Relaxed structures from a DFT study of SiBr adsorbed on Si-terminated C54-TiSi2(111)

They can include metastable forms and reference structures, such as a clean host or a free molecule. Learned potentials proposed many of the starting structures, and made any amorphous part.

A slab (BrSi49Ti24), relaxed in rev-vdW-DF2 with the first 30 atoms held:
74
Lattice="11.8869 0 0 -3.2621 11.4608 0 0 0 22.5" pbc="T T F"
Si 0.07 2.651 6
Si 6.014 2.651 6
Si 2.945 6.471 6
Si 8.889 6.471 6
Si -0.123 10.292 6
Si 5.82 10.292 6
Si 3.042 1.896 6.934
Si 8.986 1.896 6.934
Si -0.026 5.716 6.934
Si 5.917 5.716 6.934
Si 2.849 9.536 6.934
Si 8.792 9.536 6.934
Ti 5.072 0.384 7.256
Ti 11.016 0.384 7.256
Ti 2.004 4.204 7.256
Ti 7.947 4.204 7.256
Ti -1.065 8.024 7.256
Ti 4.879 8.024 7.256
Ti -0.968 3.448 8.19
Ti 4.975 3.448 8.19
Ti 1.907 7.269 8.19
Ti 7.85 7.269 8.19
Ti -1.162 11.089 8.19
Ti 4.782 11.089 8.19
Si 1.062 1.936 8.512
Si 7.005 1.936 8.512
Si 3.937 5.757 8.512
Si 9.88 5.757 8.512
Si 0.868 9.577 8.512
Si 6.812 9.577 8.512
Si 4.029 1.208 9.445
Si 6.859 5.03 9.449
Si 9.937 1.212 9.462
Si 0.927 5.033 9.466
Si 3.807 8.839 9.458
Si -2.147 8.85 9.455
Si 2.923 3.43 9.73
Si 8.848 3.462 9.713
Si -0.145 7.277 9.732
Si 5.794 7.274 9.735
Si 2.74 11.083 9.735
Si 8.657 11.105 9.714
Si 5.9 2.697 10.545
Si 2.805 6.487 10.541
Si 8.738 6.528 10.54
Si -0.218 10.332 10.533
Si -0.031 2.723 10.634
Si 5.68 10.343 10.55
Ti 2.031 1.17 11.085
Ti -1.117 5.031 11.077
Ti 4.872 4.992 11.134
Ti 1.81 8.821 11.127
Ti 7.729 8.832 11.129
Ti 7.944 1.195 11.163
Ti 4.948 0.439 11.889
Ti 10.898 0.413 11.925
Ti 1.867 4.23 11.895
Ti 7.789 4.258 11.882
Ti -1.192 8.085 11.89
Ti 4.721 8.077 11.898
Si 9.924 2.803 12.186
Si -2.282 10.36 12.17
Si 3.813 2.709 12.291
Si 0.714 6.553 12.311
Si 6.681 6.565 12.258
Si 3.638 10.389 12.268
Si 6.149 2.601 12.905
Si 3.07 6.423 12.9
Si 9.017 6.455 12.901
Si 0.04 10.238 12.9
Si 5.965 10.23 12.916
Si 0.625 2.111 13.03
Si -0.271 4.268 13.381
Br -0.653 4.843 15.527

A slab (BrSi49Ti24), relaxed in rev-vdW-DF2 with the first 30 atoms held:
74
Lattice="11.8869 0 0 -3.2621 11.4608 0 0 0 22.5" pbc="T T F"
Si 0.07 2.651 6
Si 6.014 2.651 6
Si 2.945 6.471 6
Si 8.889 6.471 6
Si -0.123 10.292 6
Si 5.82 10.292 6
Si 3.042 1.896 6.934
Si 8.986 1.896 6.934
Si -0.026 5.716 6.934
Si 5.917 5.716 6.934
Si 2.849 9.536 6.934
Si 8.792 9.536 6.934
Ti 5.072 0.384 7.256
Ti 11.016 0.384 7.256
Ti 2.004 4.204 7.256
Ti 7.947 4.204 7.256
Ti -1.065 8.024 7.256
Ti 4.879 8.024 7.256
Ti -0.968 3.448 8.19
Ti 4.975 3.448 8.19
Ti 1.907 7.269 8.19
Ti 7.85 7.269 8.19
Ti -1.162 11.089 8.19
Ti 4.782 11.089 8.19
Si 1.062 1.936 8.512
Si 7.005 1.936 8.512
Si 3.937 5.757 8.512
Si 9.88 5.757 8.512
Si 0.868 9.577 8.512
Si 6.812 9.577 8.512
Si 0.946 5.021 9.446
Si 6.871 5.026 9.45
Si 3.995 1.2 9.455
Si 9.94 1.204 9.454
Si -2.131 8.842 9.452
Si 3.805 8.861 9.457
Si 2.909 3.426 9.717
Si 8.864 3.447 9.722
Si -0.14 7.261 9.731
Si 5.783 7.277 9.722
Si 2.73 11.098 9.714
Si 8.674 11.084 9.731
Si -0.048 2.67 10.536
Si 5.886 2.688 10.534
Si 2.812 6.531 10.537
Si -0.248 10.332 10.526
Si 5.697 10.361 10.638
Si 8.826 6.489 10.699
Ti 1.999 1.169 11.126
Ti 7.921 1.209 11.082
Ti -1.022 4.965 11.094
Ti 4.823 4.967 11.052
Ti 1.801 8.831 11.136
Ti 7.749 8.827 11.057
Ti 4.968 0.422 11.892
Ti 10.87 0.427 11.898
Ti 1.881 4.242 11.893
Ti 7.834 4.26 11.893
Ti -1.197 8.064 11.903
Ti 4.755 8.076 11.934
Si 3.84 2.723 12.247
Si 6.627 6.462 12.158
Si 3.752 10.409 12.246
Si 9.78 2.752 12.255
Si 0.758 6.543 12.274
Si -2.347 10.366 12.288
Si 0.222 2.585 12.893
Si 6.183 2.616 12.894
Si 3.102 6.387 12.894
Si -0.001 10.247 12.874
Si 6.114 10.159 13.089
Si 8.709 7.194 13.216
Si 6.574 8.007 13.956
Br 5.92 7.353 16.039

A slab (BrSi49Ti24), relaxed in rev-vdW-DF2 with the first 30 atoms held:
74
Lattice="11.8869 0 0 -3.2621 11.4608 0 0 0 22.5" pbc="T T F"
Si 0.07 2.651 6
Si 6.014 2.651 6
Si 2.945 6.471 6
Si 8.889 6.471 6
Si -0.123 10.292 6
Si 5.82 10.292 6
Si 3.042 1.896 6.934
Si 8.986 1.896 6.934
Si -0.026 5.716 6.934
Si 5.917 5.716 6.934
Si 2.849 9.536 6.934
Si 8.792 9.536 6.934
Ti 5.072 0.384 7.256
Ti 11.016 0.384 7.256
Ti 2.004 4.204 7.256
Ti 7.947 4.204 7.256
Ti -1.065 8.024 7.256
Ti 4.879 8.024 7.256
Ti -0.968 3.448 8.19
Ti 4.975 3.448 8.19
Ti 1.907 7.269 8.19
Ti 7.85 7.269 8.19
Ti -1.162 11.089 8.19
Ti 4.782 11.089 8.19
Si 1.062 1.936 8.512
Si 7.005 1.936 8.512
Si 3.937 5.757 8.512
Si 9.88 5.757 8.512
Si 0.868 9.577 8.512
Si 6.812 9.577 8.512
Si 9.941 1.224 9.444
Si 3.986 1.215 9.462
Si 0.924 5.026 9.456
Si 6.867 5.029 9.451
Si -2.151 8.854 9.451
Si 3.822 8.855 9.463
Si 2.919 3.462 9.741
Si 8.867 3.47 9.726
Si -0.171 7.263 9.72
Si 5.799 7.269 9.738
Si 2.694 11.075 9.716
Si 8.663 11.107 9.727
Si -0.051 2.703 10.546
Si 5.886 2.7 10.534
Si 2.834 6.512 10.549
Si 8.765 6.516 10.539
Si 5.75 10.383 10.534
Si -0.243 10.307 10.552
Ti 7.943 1.219 11.1
Ti -1.079 5.012 11.126
Ti 4.869 4.997 11.127
Ti 1.796 8.789 11.127
Ti 7.725 8.804 11.106
Ti 1.996 1.167 11.165
Ti 4.967 0.461 11.928
Ti 10.834 0.476 11.884
Ti 1.856 4.265 11.91
Ti 7.808 4.282 11.888
Ti -1.224 8.105 11.893
Ti 4.752 8.088 11.905
Si 0.759 6.57 12.214
Si -2.443 10.367 12.244
Si 3.737 10.468 12.171
Si 3.81 2.755 12.269
Si 9.748 2.772 12.272
Si 6.682 6.558 12.273
Si 0.193 2.611 12.906
Si 6.145 2.652 12.895
Si 3.109 6.396 12.91
Si 9.026 6.439 12.902
Si 6.045 10.169 12.914
Si -0.207 10.497 12.927
Si 1.959 9.711 13.485
Br 2.219 9.21 15.661

A slab (BrSi49Ti24), relaxed in rev-vdW-DF2 with the first 30 atoms held:
74
Lattice="11.8869 0 0 -3.2621 11.4608 0 0 0 22.5" pbc="T T F"
Si 0.07 2.651 6
Si 6.014 2.651 6
Si 2.945 6.471 6
Si 8.889 6.471 6
Si -0.123 10.292 6
Si 5.82 10.292 6
Si 3.042 1.896 6.934
Si 8.986 1.896 6.934
Si -0.026 5.716 6.934
Si 5.917 5.716 6.934
Si 2.849 9.536 6.934
Si 8.792 9.536 6.934
Ti 5.072 0.384 7.256
Ti 11.016 0.384 7.256
Ti 2.004 4.204 7.256
Ti 7.947 4.204 7.256
Ti -1.065 8.024 7.256
Ti 4.879 8.024 7.256
Ti -0.968 3.448 8.19
Ti 4.975 3.448 8.19
Ti 1.907 7.269 8.19
Ti 7.85 7.269 8.19
Ti -1.162 11.089 8.19
Ti 4.782 11.089 8.19
Si 1.062 1.936 8.512
Si 7.005 1.936 8.512
Si 3.937 5.757 8.512
Si 9.88 5.757 8.512
Si 0.868 9.577 8.512
Si 6.812 9.577 8.512
Si -2.122 8.841 9.447
Si 3.802 8.845 9.449
Si 3.998 1.22 9.456
Si 9.949 1.202 9.453
Si 0.926 5.02 9.455
Si 6.871 5.024 9.454
Si 8.867 3.443 9.731
Si 2.924 3.457 9.714
Si -0.159 7.246 9.717
Si 5.795 7.268 9.722
Si 2.715 11.097 9.722
Si 8.679 11.081 9.731
Si -0.054 2.692 10.526
Si 2.818 6.507 10.534
Si 8.771 6.49 10.536
Si -0.256 10.351 10.537
Si 5.89 2.72 10.638
Si 5.756 10.308 10.7
Ti 1.995 1.19 11.136
Ti 7.941 1.185 11.057
Ti -1.069 4.988 11.126
Ti 4.853 5.029 11.083
Ti 1.754 8.786 11.052
Ti 7.796 8.785 11.095
Ti 4.947 0.434 11.934
Ti 10.884 0.423 11.902
Ti 1.898 4.242 11.892
Ti 7.801 4.247 11.899
Ti -1.188 8.062 11.893
Ti 4.764 8.079 11.893
Si 3.944 2.768 12.246
Si 0.771 6.542 12.248
Si 3.557 10.281 12.16
Si 9.733 2.725 12.286
Si 6.711 6.572 12.255
Si -2.311 10.362 12.274
Si 0.191 2.605 12.875
Si 3.112 6.436 12.895
Si 9.04 6.405 12.893
Si 0.034 10.205 12.895
Si 6.306 2.519 13.087
Si 5.64 11.014 13.214
Si 6.767 0.367 13.955
Br 2.857 11.18 16.042

A slab (BrSi49Ti24), relaxed in rev-vdW-DF2 with the first 30 atoms held:
74
Lattice="11.8869 0 0 -3.2621 11.4608 0 0 0 22.5" pbc="T T F"
Si 0.07 2.651 6
Si 6.014 2.651 6
Si 2.945 6.471 6
Si 8.889 6.471 6
Si -0.123 10.292 6
Si 5.82 10.292 6
Si 3.042 1.896 6.934
Si 8.986 1.896 6.934
Si -0.026 5.716 6.934
Si 5.917 5.716 6.934
Si 2.849 9.536 6.934
Si 8.792 9.536 6.934
Ti 5.072 0.384 7.256
Ti 11.016 0.384 7.256
Ti 2.004 4.204 7.256
Ti 7.947 4.204 7.256
Ti -1.065 8.024 7.256
Ti 4.879 8.024 7.256
Ti -0.968 3.448 8.19
Ti 4.975 3.448 8.19
Ti 1.907 7.269 8.19
Ti 7.85 7.269 8.19
Ti -1.162 11.089 8.19
Ti 4.782 11.089 8.19
Si 1.062 1.936 8.512
Si 7.005 1.936 8.512
Si 3.937 5.757 8.512
Si 9.88 5.757 8.512
Si 0.868 9.577 8.512
Si 6.812 9.577 8.512
Si 4.015 1.2 9.447
Si 9.939 1.205 9.449
Si 0.937 5.021 9.453
Si 6.873 5.04 9.457
Si -2.142 8.844 9.453
Si 3.801 8.84 9.455
Si 2.929 3.441 9.731
Si 8.853 3.457 9.723
Si -0.145 7.262 9.731
Si 5.799 7.278 9.714
Si 2.715 11.066 9.717
Si 8.67 11.088 9.722
Si 5.882 2.71 10.537
Si 2.821 6.511 10.526
Si -0.241 10.31 10.536
Si 5.692 10.328 10.534
Si 8.765 6.54 10.64
Si 0.007 2.668 10.701
Ti 2.046 1.144 11.095
Ti 7.891 1.146 11.051
Ti -1.07 5.005 11.056
Ti 4.87 5.01 11.137
Ti 1.806 8.809 11.127
Ti 7.727 8.849 11.083
Ti 4.95 0.421 11.893
Ti 10.9 0.438 11.893
Ti 1.872 4.242 11.902
Ti 7.823 4.254 11.934
Ti -1.212 8.067 11.898
Ti 4.773 8.061 11.891
Si 9.695 2.64 12.161
Si 6.82 6.588 12.248
Si 3.647 10.362 12.249
Si 3.826 2.721 12.275
Si 0.719 6.545 12.288
Si -2.303 10.392 12.255
Si 6.171 2.564 12.895
Si 3.065 6.427 12.874
Si 0.026 10.226 12.892
Si 5.989 10.254 12.895
Si 9.184 6.334 13.089
Si -0.109 3.373 13.217
Si 9.643 4.184 13.959
Br 8.992 3.531 16.043

A slab (BrSi49Ti24), relaxed in rev-vdW-DF2 with the first 30 atoms held:
74
Lattice="11.8869 0 0 -3.2621 11.4608 0 0 0 22.5" pbc="T T F"
Si 0.07 2.651 6
Si 6.014 2.651 6
Si 2.945 6.471 6
Si 8.889 6.471 6
Si -0.123 10.292 6
Si 5.82 10.292 6
Si 3.042 1.896 6.934
Si 8.986 1.896 6.934
Si -0.026 5.716 6.934
Si 5.917 5.716 6.934
Si 2.849 9.536 6.934
Si 8.792 9.536 6.934
Ti 5.072 0.384 7.256
Ti 11.016 0.384 7.256
Ti 2.004 4.204 7.256
Ti 7.947 4.204 7.256
Ti -1.065 8.024 7.256
Ti 4.879 8.024 7.256
Ti -0.968 3.448 8.19
Ti 4.975 3.448 8.19
Ti 1.907 7.269 8.19
Ti 7.85 7.269 8.19
Ti -1.162 11.089 8.19
Ti 4.782 11.089 8.19
Si 1.062 1.936 8.512
Si 7.005 1.936 8.512
Si 3.937 5.757 8.512
Si 9.88 5.757 8.512
Si 0.868 9.577 8.512
Si 6.812 9.577 8.512
Si 0.968 5.025 9.44
Si 4.007 1.203 9.456
Si 9.921 1.203 9.452
Si 6.87 5.04 9.466
Si 3.782 8.848 9.452
Si -2.152 8.851 9.453
Si 2.935 3.442 9.735
Si 8.836 3.457 9.717
Si -0.161 7.235 9.741
Si 5.798 7.291 9.722
Si 2.725 11.09 9.738
Si 8.676 11.099 9.739
Si -0.015 2.663 10.537
Si 5.887 2.716 10.539
Si 2.837 6.51 10.522
Si -0.264 10.309 10.524
Si 5.673 10.335 10.547
Si 8.798 6.523 10.691
Ti -1.054 4.941 11.001
Ti 2.016 1.174 11.121
Ti 7.92 1.192 11.128
Ti 7.738 8.846 11.111
Ti 4.867 5.012 11.163
Ti 1.789 8.802 11.151
Ti 10.862 0.432 11.894
Ti 4.928 0.456 11.9
Ti 1.853 4.26 11.884
Ti -1.23 8.117 11.876
Ti 4.682 8.078 11.876
Ti 7.896 4.291 11.956
Si 9.812 2.708 12.152
Si 6.773 6.61 12.195
Si 3.824 2.763 12.272
Si -2.368 10.406 12.306
Si 3.607 10.392 12.263
Si 0.57 6.476 12.378
Si 0.254 2.55 12.902
Si 6.165 2.645 12.893
Si 2.968 6.46 12.876
Si 5.947 10.23 12.909
Si -0.031 10.297 12.883
Si 10.085 5.885 13.248
Si 8.541 7.644 13.386
Br 8.18 8.454 15.472

A slab (BrSi49Ti24), relaxed in rev-vdW-DF2 with the first 30 atoms held:
74
Lattice="11.8869 0 0 -3.2621 11.4608 0 0 0 22.5" pbc="T T F"
Si 0.07 2.651 6
Si 6.014 2.651 6
Si 2.945 6.471 6
Si 8.889 6.471 6
Si -0.123 10.292 6
Si 5.82 10.292 6
Si 3.042 1.896 6.934
Si 8.986 1.896 6.934
Si -0.026 5.716 6.934
Si 5.917 5.716 6.934
Si 2.849 9.536 6.934
Si 8.792 9.536 6.934
Ti 5.072 0.384 7.256
Ti 11.016 0.384 7.256
Ti 2.004 4.204 7.256
Ti 7.947 4.204 7.256
Ti -1.065 8.024 7.256
Ti 4.879 8.024 7.256
Ti -0.968 3.448 8.19
Ti 4.975 3.448 8.19
Ti 1.907 7.269 8.19
Ti 7.85 7.269 8.19
Ti -1.162 11.089 8.19
Ti 4.782 11.089 8.19
Si 1.062 1.936 8.512
Si 7.005 1.936 8.512
Si 3.937 5.757 8.512
Si 9.88 5.757 8.512
Si 0.868 9.577 8.512
Si 6.812 9.577 8.512
Si 3.984 1.21 9.449
Si -2.108 8.848 9.445
Si 9.939 1.212 9.466
Si 0.931 5.018 9.458
Si 6.865 5.03 9.455
Si 3.8 8.852 9.462
Si 2.919 3.454 9.735
Si 8.867 3.456 9.733
Si -0.135 7.263 9.735
Si 5.782 7.285 9.715
Si 2.711 11.102 9.713
Si 8.673 11.071 9.73
Si -0.07 2.666 10.541
Si 5.863 2.707 10.54
Si 8.793 6.511 10.533
Si -0.237 10.338 10.545
Si 2.805 6.522 10.55
Si 5.72 10.363 10.633
Ti 1.997 1.171 11.134
Ti 7.896 1.21 11.077
Ti -1.065 5 11.127
Ti 4.853 5.011 11.128
Ti 7.781 8.81 11.086
Ti 1.806 8.835 11.162
Ti 4.913 0.438 11.882
Ti 10.878 0.409 11.895
Ti 1.846 4.256 11.898
Ti 7.819 4.264 11.89
Ti -1.19 8.08 11.889
Ti 4.76 8.053 11.925
Si 6.73 6.539 12.17
Si 3.787 10.442 12.184
Si 3.806 2.745 12.258
Si 9.725 2.734 12.312
Si 0.762 6.569 12.268
Si -2.324 10.351 12.29
Si 0.194 2.601 12.901
Si 6.142 2.634 12.902
Si 3.089 6.411 12.915
Si 9.051 6.419 12.9
Si 0.012 10.241 12.905
Si 6.374 9.752 13.031
Si 8.739 0.449 13.381
Br 8.364 1.023 15.529
